Relaxed structures: Fm-3m KI(100) on P-3m1 SrZn2P2(0001)

3 cells of KI(100) on 5 of SrZn2P2(0001), with [001] along [1-100]; the film is strained by +0.5% and −3.3% in the plane and +0.5% along its normal. The learned potential PET-MAD placed the film on the substrate, for up to three pairs of terminations. DFT then relaxed up to 6 Å on each side of the interface, with the rest of the substrate held and the rest of the film rigid, and the same atoms of each slab alone.

The interface (18 I, 18 K, 40 P, 20 Sr and 40 Zn atoms), relaxed in r2SCAN+rVV10:
136
Lattice="0 7.0461 0 -10.1701 -3.523 0 0 0 60.48" pbc="T T F"
Zn -8.138 -2.347 6.907
Zn -6.104 1.176 6.907
Zn -2.036 1.176 6.907
Zn -4.07 4.699 6.907
Zn -0.002 4.699 6.907
P -6.105 -1.174 7.254
P -8.139 2.349 7.254
P -4.071 2.349 7.254
P -0.003 2.349 7.254
P -2.037 5.872 7.254
Sr -8.138 0.001 9.32
Sr -4.07 0.001 9.32
Sr -0.002 0.001 9.32
Sr -6.104 3.524 9.32
Sr -2.036 3.524 9.32
P -8.137 -2.349 11.255
P -6.103 1.174 11.255
P -2.035 1.174 11.255
P -4.069 4.697 11.255
P -0.001 4.697 11.255
Zn -6.102 -1.174 11.919
Zn -8.136 2.349 11.919
Zn -4.068 2.349 11.919
Zn 0 2.349 11.919
Zn -2.034 5.872 11.919
Zn -8.136 -2.349 13.762
Zn -6.102 1.174 13.762
Zn -2.034 1.174 13.762
Zn -4.068 4.697 13.762
Zn 0 4.697 13.762
P -6.102 -1.174 14.429
P -8.136 2.349 14.429
P -4.068 2.349 14.429
P 0 2.349 14.429
P -2.034 5.872 14.429
Sr -8.136 0 16.38
Sr -4.068 0 16.38
Sr 0 0 16.38
Sr -6.102 3.523 16.38
Sr -2.034 3.523 16.38
P -8.136 -2.349 18.331
P -6.102 1.174 18.331
P -2.034 1.174 18.331
P -4.068 4.697 18.331
P 0 4.697 18.331
Zn -6.102 -1.174 18.998
Zn -8.136 2.349 18.998
Zn -4.068 2.349 18.998
Zn 0 2.349 18.998
Zn -2.034 5.872 18.998
Zn -8.136 -2.349 20.841
Zn -6.102 1.174 20.841
Zn -2.034 1.174 20.841
Zn -4.068 4.697 20.841
Zn 0 4.697 20.841
P -6.102 -1.174 21.508
P -8.136 2.349 21.508
P -4.068 2.349 21.508
P 0 2.349 21.508
P -2.034 5.872 21.508
Sr -8.136 0 23.459
Sr -4.068 0 23.459
Sr 0 0 23.459
Sr -6.102 3.523 23.459
Sr -2.034 3.523 23.459
P -8.136 -2.349 25.41
P -6.102 1.174 25.41
P -2.034 1.174 25.41
P -4.068 4.697 25.41
P 0 4.697 25.41
Zn -6.102 -1.174 26.077
Zn -8.136 2.349 26.077
Zn -4.068 2.349 26.077
Zn 0 2.349 26.077
Zn -2.034 5.872 26.077
Zn -8.136 -2.349 27.92
Zn -6.102 1.174 27.92
Zn -2.034 1.174 27.92
Zn -4.068 4.697 27.92
Zn 0 4.697 27.92
P -6.089 -1.175 28.589
P -4.061 2.343 28.589
P -0.016 2.346 28.588
P -8.138 2.353 28.585
P -2.043 5.865 28.59
Sr -8.137 -0.025 30.453
Sr -0.045 -0.011 30.508
Sr -6.06 3.512 30.508
Sr -4.037 0.023 30.574
Sr -2.068 3.546 30.573
P -8.138 -2.41 32.483
P -10.163 1.154 32.524
P -6.112 1.156 32.525
P -2.029 1.226 32.634
P -4.072 4.75 32.634
Zn -8.138 2.292 32.747
Zn -10.117 -1.183 32.858
Zn -6.162 -1.181 32.863
Zn -4.111 2.39 33.156
Zn -1.993 5.915 33.156
K -4.755 -0.954 35.934
K -1.336 2.567 35.94
I -4.684 2.547 36.003
K -8.133 2.786 35.978
I -1.411 6.068 36.002
I -8.131 -0.742 36.114
K -8.124 -0.882 39.542
I -4.73 -0.943 39.469
I -8.124 2.647 39.475
K -4.732 2.575 39.529
I -1.349 2.584 39.47
K -1.346 6.106 39.526
I -8.14 -0.916 43.01
K -4.75 -0.916 43.01
K -8.14 2.607 43.01
I -4.75 2.607 43.01
K -1.36 2.607 43.01
I -1.36 6.13 43.01
K -8.14 -0.916 46.533
I -4.75 -0.916 46.533
I -8.14 2.607 46.533
K -4.75 2.607 46.533
I -1.36 2.607 46.533
K -1.36 6.13 46.533
I -8.132 -0.909 50.028
I -4.742 2.614 50.028
I -1.352 6.137 50.028
K -4.743 -0.91 50.055
K -8.133 2.613 50.055
K -1.353 2.613 50.055
K -8.137 -0.91 53.511
K -4.747 2.613 53.511
K -1.357 6.136 53.511
I -4.748 -0.908 53.573
I -8.138 2.615 53.573
I -1.358 2.615 53.573

The strained slab of Fm-3m KI(100) alone (18 I and 18 K atoms), relaxed in r2SCAN+rVV10:
36
Lattice="0 7.0461 0 -10.1701 -3.523 0 0 0 30.72" pbc="T T F"
I -8.138 -0.906 6.559
K -4.747 -0.909 6.625
K -8.137 2.614 6.625
I -4.748 2.618 6.559
K -1.357 2.614 6.625
I -1.358 6.141 6.559
K -8.138 -0.914 10.077
I -4.748 -0.911 10.105
I -8.138 2.612 10.105
K -4.748 2.609 10.077
I -1.358 2.612 10.105
K -1.358 6.132 10.077
I -8.14 -0.916 13.597
K -4.75 -0.916 13.597
K -8.14 2.607 13.597
I -4.75 2.607 13.597
K -1.36 2.607 13.597
I -1.36 6.13 13.597
K -8.14 -0.916 17.121
I -4.75 -0.916 17.121
I -8.14 2.607 17.121
K -4.75 2.607 17.121
I -1.36 2.607 17.121
K -1.36 6.13 17.121
I -8.132 -0.909 20.615
K -4.743 -0.91 20.642
K -8.133 2.613 20.642
I -4.742 2.614 20.615
K -1.353 2.613 20.642
I -1.352 6.137 20.615
K -8.137 -0.91 24.099
K -4.747 2.613 24.099
K -1.357 6.136 24.099
I -4.748 -0.908 24.161
I -8.138 2.615 24.161
I -1.358 2.615 24.161
